Relaxed structures from a DFT study of S on As's site at the Ga core of the 30° Shockley partial in GaAs (F-43m)

They can include metastable forms and reference structures, such as a clean host or a free molecule. Learned potentials proposed many of the starting structures, and made any amorphous part.

The defect in the dipole's cell (As287Ga288S, charge +1), relaxed in r2SCAN:
576
Lattice="21.4436 -19.6645 0.9696 20.3312 19.6645 -0.8532 0 0 16.0337" pbc="T T T"
As 12.495 9.409 -0.354
Ga 28.724 10.223 -0.287
As 17.195 6.133 -0.181
As 24.151 6.123 -0.154
Ga 19.516 6.942 -0.15
Ga 26.457 6.935 -0.208
As 19.489 9.395 -0.16
As 26.427 9.386 -0.209
Ga 14.833 10.209 -0.226
Ga 21.806 10.207 -0.156
As 14.863 12.669 -0.19
Ga 17.259 3.682 -0.118
Ga 24.215 3.672 -0.102
As 21.807 12.661 -0.118
Ga 17.195 13.487 -0.125
Ga 24.117 13.476 -0.148
As 24.138 15.931 -0.072
Ga 22.021 0.401 0.041
As 17.256 15.942 -0.035
Ga 19.588 16.779 -0.013
As 12.969 -0.457 0.142
Ga 15.213 0.414 0.053
Ga 26.879 -2.856 0.224
Ga 12.987 -2.919 0.288
As 29.293 -6.941 0.406
As 31.66 -3.596 0.392
Ga 10.731 -6.307 0.471
Ga 31.619 -6.078 0.515
As 10.758 -3.898 0.478
As 8.393 -7.009 0.597
Ga 6.101 -2.902 0.722
Ga 34.01 -2.801 0.885
As 6.141 -0.428 0.861
Ga 3.904 0.442 0.969
As 41.225 -0.423 1.101
Ga 38.936 0.415 1.163
As 4.221 2.884 1.207
As 34.164 -0.362 1.284
Ga 6.582 3.685 1.27
As 6.637 6.143 1.372
Ga 34.492 3.749 1.504
As 34.529 6.19 1.534
Ga 8.981 6.926 1.56
Ga 11.326 10.25 1.624
As 11.426 2.809 1.684
As 32.192 2.997 1.671
As 13.688 6.133 1.724
Ga 29.91 6.995 1.668
As 29.893 9.433 1.693
As 9.583 -0.623 1.766
Ga 13.741 3.675 1.799
Ga 27.682 3.67 1.837
As 27.625 6.127 1.783
Ga 16.017 6.944 1.809
As 16.002 9.401 1.792
As 22.962 9.389 1.844
Ga 18.328 10.213 1.843
Ga 25.272 10.201 1.804
As 25.264 12.652 1.837
As 30.048 -0.408 1.945
As 18.431 2.858 1.91
As 25.383 2.854 1.902
Ga 20.743 3.672 1.917
As 20.679 6.124 1.862
Ga 22.991 6.937 1.851
As 18.342 12.669 1.883
Ga 20.663 13.487 1.898
As 23.22 -0.42 2.04
Ga 25.518 0.403 1.998
As 20.711 15.943 1.984
Ga 23.028 16.774 1.962
As 16.276 -0.414 2.114
Ga 11.766 0.395 2.076
Ga 18.573 0.41 2.067
As 18.731 -16.788 2.209
Ga 21.044 -15.957 2.177
As 21.048 -3.685 2.185
Ga 16.408 -2.867 2.216
Ga 23.361 -2.869 2.181
As 21.107 -13.502 2.252
Ga 16.501 -12.668 2.312
Ga 23.427 -12.685 2.263
As 16.504 -10.219 2.335
As 23.449 -10.229 2.291
Ga 18.812 -9.405 2.291
Ga 25.772 -9.417 2.335
As 18.79 -6.952 2.274
As 25.766 -6.959 2.306
Ga 21.101 -6.138 2.256
As 14.117 -3.704 2.307
As 28.053 -3.682 2.277
Ga 30.367 -2.816 2.309
Ga 14.157 -6.158 2.352
Ga 28.088 -6.138 2.38
Ga 9.557 -3.012 2.409
Ga 32.171 0.66 2.374
As 30.449 -10.261 2.488
Ga 11.878 -9.442 2.466
As 11.863 -6.999 2.496
As 32.795 -6.936 2.548
Ga 7.235 -6.202 2.616
As 7.251 -3.758 2.672
Ga 7.495 0.412 2.748
Ga 35.137 -6.151 2.767
As 35.195 -3.694 2.859
Ga 37.552 -2.885 2.947
As 2.834 -0.425 2.978
Ga 0.551 0.421 3.038
As 37.793 -0.434 3.15
Ga 35.513 0.373 3.247
As 7.796 2.826 3.263
As 35.619 2.859 3.459
Ga 10.17 3.585 3.611
As 10.163 6.071 3.597
Ga 33.381 6.991 3.559
Ga 31.085 3.851 3.684
As 31.052 6.264 3.676
Ga 12.491 6.93 3.704
As 12.494 9.407 3.656
Ga 28.738 10.222 3.717
As 14.925 2.857 3.847
As 28.843 2.864 3.833
As 17.189 6.126 3.829
Ga 26.465 6.946 3.792
As 19.49 9.394 3.848
As 26.434 9.397 3.795
Ga 14.827 10.219 3.783
As 14.847 12.683 3.815
As 21.916 2.854 3.929
Ga 17.252 3.672 3.895
Ga 24.218 3.672 3.9
As 24.16 6.124 3.85
Ga 19.511 6.939 3.859
Ga 21.808 10.21 3.853
As 21.817 12.667 3.89
Ga 17.181 13.489 3.889
Ga 24.132 13.486 3.86
As 24.18 15.945 3.935
As 26.625 -0.419 4.047
Ga 22.058 0.405 4.034
Ga 28.907 0.387 3.964
As 17.234 15.945 3.984
Ga 19.564 16.777 4.002
As 19.766 -0.417 4.06
Ga 15.055 0.412 4.088
As 22.185 -16.782 4.175
Ga 17.581 -15.961 4.232
Ga 24.514 -15.953 4.187
As 17.579 -3.689 4.215
As 24.528 -3.692 4.213
Ga 19.879 -2.868 4.179
Ga 26.84 -2.861 4.239
As 12.732 -0.435 4.199
As 17.641 -13.503 4.299
As 24.584 -13.498 4.271
Ga 19.951 -12.683 4.265
Ga 26.916 -12.688 4.335
As 19.966 -10.226 4.293
Ga 22.281 -9.412 4.29
As 15.329 -6.963 4.341
As 22.264 -6.957 4.27
Ga 17.632 -6.141 4.279
Ga 24.582 -6.146 4.293
Ga 12.941 -2.885 4.301
As 13.052 -10.24 4.437
As 26.949 -10.225 4.353
Ga 15.351 -9.411 4.351
As 29.297 -6.935 4.409
As 31.663 -3.583 4.39
Ga 29.282 -9.411 4.463
Ga 10.672 -6.143 4.488
Ga 31.624 -6.067 4.507
As 10.638 -3.663 4.501
As 8.385 -6.994 4.604
Ga 6.169 -2.903 4.725
As 6.416 -0.439 4.82
Ga 34.042 -2.838 4.864
Ga 4.091 0.415 4.941
Ga 32.258 0.657 4.855
As 41.156 -0.424 5.132
Ga 38.871 0.419 5.204
As 4.249 2.872 5.205
As 34.379 -0.426 5.274
Ga 6.597 3.675 5.263
As 6.647 6.137 5.368
Ga 34.513 3.758 5.482
As 34.537 6.196 5.543
As 32.23 2.979 5.633
Ga 8.986 6.927 5.561
Ga 11.326 10.255 5.63
As 11.385 2.787 5.716
As 13.675 6.119 5.74
Ga 29.904 7.008 5.706
As 29.891 9.443 5.713
Ga 13.721 3.653 5.818
Ga 27.665 3.692 5.814
As 27.617 6.143 5.793
Ga 16.009 6.936 5.817
As 15.997 9.396 5.796
Ga 18.325 10.208 5.85
Ga 25.271 10.194 5.813
As 30.24 -0.344 5.935
As 18.438 2.858 5.915
As 25.372 2.86 5.912
Ga 20.748 3.672 5.923
As 20.682 6.123 5.868
Ga 22.994 6.934 5.855
As 22.962 9.386 5.851
As 25.259 12.644 5.851
As 18.342 12.665 5.886
Ga 20.664 13.487 5.902
Ga 18.592 0.409 6.038
Ga 25.473 0.409 6.032
As 20.713 15.943 5.983
Ga 23.032 16.78 5.957
As 16.302 -0.42 6.059
As 23.188 -0.421 6.068
As 18.718 -16.784 6.222
Ga 21.035 -15.954 6.189
As 21.035 -3.687 6.201
Ga 16.412 -2.872 6.209
Ga 23.341 -2.87 6.192
As 21.103 -13.5 6.262
Ga 16.507 -12.664 6.318
Ga 23.422 -12.678 6.273
As 16.505 -10.216 6.348
As 23.45 -10.222 6.299
Ga 18.813 -9.404 6.303
Ga 25.775 -9.41 6.343
As 18.788 -6.952 6.288
As 25.771 -6.95 6.313
Ga 14.162 -6.162 6.346
Ga 21.098 -6.14 6.269
As 14.12 -3.709 6.285
As 28.066 -3.661 6.276
Ga 30.381 -2.773 6.289
Ga 11.625 0.384 6.273
Ga 11.879 -9.444 6.441
As 11.867 -7.003 6.437
Ga 28.095 -6.124 6.377
As 30.45 -10.26 6.491
As 32.789 -6.931 6.553
Ga 7.229 -6.215 6.635
Ga 9.524 -3.01 6.626
As 7.226 -3.775 6.718
Ga 35.13 -6.146 6.785
As 35.173 -3.687 6.89
As 2.872 -0.417 6.918
Ga 7.351 0.434 6.949
Ga 37.527 -2.874 6.966
Ga 0.583 0.422 6.995
As 37.711 -0.416 7.203
As 9.516 -0.616 7.256
Ga 35.422 0.454 7.325
As 7.759 2.854 7.291
As 35.603 2.908 7.479
Ga 10.148 3.604 7.634
As 10.155 6.085 7.608
Ga 33.375 6.996 7.566
Ga 31.086 3.736 7.665
As 31.072 6.185 7.674
Ga 12.486 6.94 7.715
As 12.49 9.421 7.668
Ga 28.724 10.223 7.73
As 28.81 2.903 7.828
As 17.196 6.133 7.835
Ga 26.457 6.936 7.809
As 26.428 9.387 7.808
Ga 14.83 10.214 7.79
As 14.856 12.676 7.817
Ga 28.978 0.466 7.873
As 14.947 2.854 7.853
As 21.912 2.852 7.942
Ga 17.26 3.682 7.898
Ga 24.215 3.673 7.913
As 24.151 6.123 7.863
Ga 19.517 6.941 7.866
As 19.49 9.394 7.856
Ga 21.807 10.206 7.861
As 21.807 12.661 7.898
Ga 17.19 13.489 7.893
Ga 24.117 13.476 7.869
As 24.138 15.93 7.945
As 26.69 -0.401 8.021
As 17.239 15.945 7.985
Ga 19.578 16.78 8.007
As 19.721 -0.415 8.079
Ga 15.214 0.414 8.069
Ga 22.02 0.402 8.056
As 22.194 -16.783 8.175
Ga 17.584 -15.955 8.247
Ga 24.523 -15.956 8.185
As 17.561 -3.685 8.228
As 24.523 -3.686 8.218
Ga 19.864 -2.866 8.193
Ga 26.828 -2.847 8.218
As 12.969 -0.457 8.159
As 17.641 -13.499 8.311
As 24.588 -13.501 8.27
Ga 19.952 -12.681 8.276
Ga 26.922 -12.698 8.336
As 19.97 -10.225 8.302
Ga 22.285 -9.41 8.301
As 22.271 -6.954 8.279
Ga 17.619 -6.139 8.29
Ga 24.589 -6.142 8.299
Ga 12.988 -2.918 8.305
As 13.031 -10.22 8.447
As 26.949 -10.233 8.359
Ga 15.339 -9.41 8.361
As 15.313 -6.959 8.353
As 29.288 -6.942 8.412
As 31.662 -3.597 8.396
Ga 29.281 -9.419 8.467
Ga 10.732 -6.306 8.488
Ga 31.611 -6.081 8.514
As 10.759 -3.897 8.494
As 8.394 -7.008 8.614
Ga 6.101 -2.902 8.739
Ga 34.008 -2.788 8.885
As 6.141 -0.427 8.879
Ga 3.904 0.443 8.986
As 41.225 -0.422 9.12
Ga 38.938 0.415 9.178
As 4.221 2.886 9.224
As 34.171 -0.355 9.288
Ga 6.583 3.686 9.287
As 6.638 6.146 9.389
Ga 34.493 3.75 9.521
As 34.53 6.191 9.552
Ga 8.982 6.927 9.578
As 11.427 2.809 9.701
As 32.19 3.006 9.683
As 13.689 6.133 9.74
Ga 29.909 6.997 9.686
As 29.893 9.435 9.711
Ga 11.322 10.262 9.65
As 9.583 -0.623 9.782
Ga 13.742 3.675 9.815
As 27.623 6.135 9.805
Ga 16.019 6.944 9.824
As 16.003 9.402 9.805
Ga 25.272 10.2 9.821
As 18.432 2.858 9.926
As 25.379 2.859 9.922
Ga 20.743 3.672 9.934
Ga 27.675 3.681 9.862
As 20.68 6.124 9.878
Ga 22.992 6.937 9.868
As 22.962 9.389 9.861
Ga 18.33 10.212 9.858
As 18.343 12.669 9.896
As 25.265 12.651 9.854
Ga 20.664 13.487 9.914
As 30.033 -0.35 9.951
Ga 25.508 0.41 10.015
As 20.71 15.943 9.999
Ga 23.028 16.774 9.978
Ga 30.216 -2.754 10.114
As 16.276 -0.415 10.13
As 23.214 -0.418 10.06
Ga 11.766 0.395 10.093
Ga 18.573 0.409 10.085
As 18.731 -16.787 10.227
Ga 21.045 -15.957 10.195
As 21.041 -3.685 10.206
Ga 16.409 -2.867 10.233
Ga 23.35 -2.867 10.206
As 21.108 -13.502 10.27
Ga 16.502 -12.667 10.329
Ga 23.428 -12.685 10.28
As 23.45 -10.228 10.308
Ga 18.812 -9.405 10.308
As 18.79 -6.953 10.291
As 25.764 -6.96 10.324
Ga 21.1 -6.138 10.274
As 14.117 -3.704 10.324
As 27.988 -3.696 10.292
As 16.504 -10.219 10.352
Ga 25.774 -9.418 10.351
Ga 14.157 -6.158 10.37
Ga 28.091 -6.154 10.387
Ga 9.557 -3.012 10.426
Ga 32.188 0.669 10.378
As 30.449 -10.256 10.503
Ga 11.878 -9.441 10.484
As 11.863 -6.999 10.513
As 32.791 -6.906 10.565
Ga 7.236 -6.202 10.633
As 7.252 -3.758 10.688
Ga 35.144 -6.157 10.783
Ga 7.495 0.413 10.765
As 35.166 -3.699 10.872
Ga 37.542 -2.883 10.973
As 2.834 -0.425 10.995
Ga 0.552 0.423 11.056
As 37.792 -0.434 11.167
Ga 35.51 0.363 11.26
As 7.797 2.827 11.279
As 35.616 2.852 11.478
Ga 10.17 3.584 11.628
As 10.164 6.071 11.613
Ga 33.381 6.99 11.577
Ga 31.087 3.851 11.703
As 31.051 6.263 11.694
Ga 12.492 6.928 11.719
As 12.497 9.407 11.671
Ga 28.738 10.223 11.736
As 17.19 6.126 11.844
Ga 26.465 6.947 11.816
As 26.433 9.398 11.815
Ga 14.832 10.215 11.798
As 14.853 12.68 11.83
As 14.926 2.855 11.863
As 21.915 2.855 11.948
As 28.843 2.863 11.854
Ga 17.252 3.671 11.911
Ga 24.216 3.673 11.922
As 24.159 6.125 11.87
Ga 19.512 6.938 11.876
As 19.491 9.393 11.864
Ga 21.809 10.21 11.869
As 21.819 12.666 11.905
Ga 17.188 13.486 11.905
Ga 24.133 13.486 11.876
As 24.182 15.945 11.95
Ga 28.897 0.387 11.995
As 17.237 15.942 11.999
Ga 19.567 16.778 12.016
As 19.765 -0.417 12.079
As 26.618 -0.415 12.066
Ga 15.056 0.41 12.104
Ga 22.056 0.406 12.056
As 22.187 -16.78 12.192
Ga 17.58 -15.964 12.249
Ga 24.517 -15.95 12.204
As 17.577 -3.69 12.234
As 24.526 -3.693 12.236
Ga 19.877 -2.868 12.201
As 12.732 -0.436 12.216
As 17.64 -13.506 12.316
As 24.588 -13.494 12.288
Ga 19.951 -12.684 12.282
As 19.966 -10.227 12.31
Ga 22.282 -9.412 12.308
As 22.265 -6.956 12.288
Ga 17.631 -6.141 12.297
Ga 24.584 -6.146 12.314
Ga 12.94 -2.885 12.317
Ga 26.833 -2.851 12.28
Ga 26.921 -12.682 12.352
As 26.957 -10.215 12.371
Ga 15.351 -9.412 12.368
As 15.329 -6.964 12.358
As 29.302 -6.913 12.432
As 13.051 -10.241 12.455
Ga 29.295 -9.405 12.481
Ga 10.672 -6.143 12.505
As 10.638 -3.663 12.518
S 31.707 -3.64 12.488
As 8.385 -6.994 12.622
Ga 31.643 -6.091 12.557
Ga 6.171 -2.903 12.741
As 6.417 -0.439 12.836
Ga 34.098 -2.861 12.916
Ga 32.254 0.658 12.857
Ga 4.092 0.416 12.957
As 41.154 -0.423 13.148
Ga 38.87 0.419 13.223
As 4.25 2.873 13.222
As 34.365 -0.443 13.289
Ga 6.598 3.675 13.28
As 6.648 6.138 13.385
Ga 34.513 3.753 13.501
As 34.536 6.192 13.56
Ga 8.987 6.925 13.578
Ga 11.328 10.245 13.646
As 11.385 2.785 13.732
As 32.23 2.974 13.65
Ga 29.904 7.005 13.725
As 29.891 9.441 13.731
Ga 13.722 3.65 13.833
Ga 27.669 3.682 13.841
As 13.677 6.115 13.754
As 27.618 6.136 13.813
Ga 16.01 6.934 13.833
As 16 9.393 13.813
Ga 25.271 10.196 13.831
As 30.262 -0.379 13.931
As 18.437 2.858 13.932
As 25.374 2.858 13.932
Ga 20.747 3.672 13.942
As 20.681 6.124 13.886
Ga 22.993 6.935 13.874
As 22.961 9.387 13.869
Ga 18.328 10.206 13.866
As 25.258 12.645 13.869
As 18.346 12.663 13.902
Ga 20.667 13.486 13.917
As 20.718 15.943 13.996
Ga 23.036 16.781 13.971
As 16.301 -0.42 14.077
As 23.189 -0.422 14.088
Ga 18.591 0.409 14.056
Ga 25.475 0.407 14.062
As 18.718 -16.784 14.239
Ga 21.035 -15.954 14.206
As 21.039 -3.687 14.221
Ga 16.41 -2.872 14.227
Ga 23.347 -2.871 14.221
As 21.103 -13.499 14.279
Ga 16.506 -12.666 14.335
Ga 23.423 -12.677 14.29
As 23.452 -10.221 14.316
Ga 18.813 -9.404 14.32
As 18.788 -6.952 14.305
As 25.773 -6.95 14.333
Ga 21.098 -6.139 14.287
As 14.119 -3.71 14.302
As 28.104 -3.669 14.282
Ga 30.439 -2.805 14.333
Ga 11.625 0.383 14.29
As 16.505 -10.217 14.365
Ga 25.778 -9.41 14.363
Ga 14.162 -6.162 14.363
Ga 28.097 -6.13 14.412
As 30.451 -10.259 14.512
Ga 11.878 -9.445 14.458
As 11.866 -7.004 14.454
As 32.802 -6.932 14.59
Ga 9.524 -3.01 14.643
Ga 7.229 -6.215 14.652
As 7.226 -3.775 14.734
Ga 35.149 -6.163 14.808
As 35.192 -3.706 14.936
As 2.872 -0.417 14.933
Ga 37.545 -2.873 14.984
Ga 0.584 0.422 15.012
Ga 7.351 0.433 14.966
As 37.705 -0.416 15.219
As 9.516 -0.616 15.273
As 7.758 2.853 15.308
Ga 35.409 0.441 15.356
As 35.6 2.899 15.496
Ga 10.148 3.602 15.65
As 10.154 6.083 15.625
Ga 33.374 6.994 15.583
Ga 31.087 3.727 15.688
As 31.072 6.178 15.691
Ga 12.488 6.932 15.728
As 28.821 2.867 15.841
Ga 29.008 0.42 15.913
As 14.947 2.854 15.87
As 26.704 -0.413 16.038
As 21.911 2.852 15.959
As 19.722 -0.415 16.097
As 22.194 -16.783 16.191
Ga 24.523 -15.956 16.202
As 17.561 -3.685 16.245
As 24.556 -3.685 16.232
Ga 19.864 -2.866 16.21
Ga 17.581 -15.958 16.265
As 17.64 -13.501 16.327
As 24.588 -13.5 16.287
Ga 19.951 -12.682 16.293
As 19.97 -10.225 16.319
Ga 22.286 -9.409 16.318
As 22.273 -6.953 16.296
Ga 17.619 -6.139 16.307
Ga 24.591 -6.139 16.32
Ga 26.922 -12.698 16.354
As 26.951 -10.233 16.377
Ga 15.339 -9.411 16.378
As 15.313 -6.96 16.369
As 13.03 -10.222 16.463
Ga 29.282 -9.418 16.49
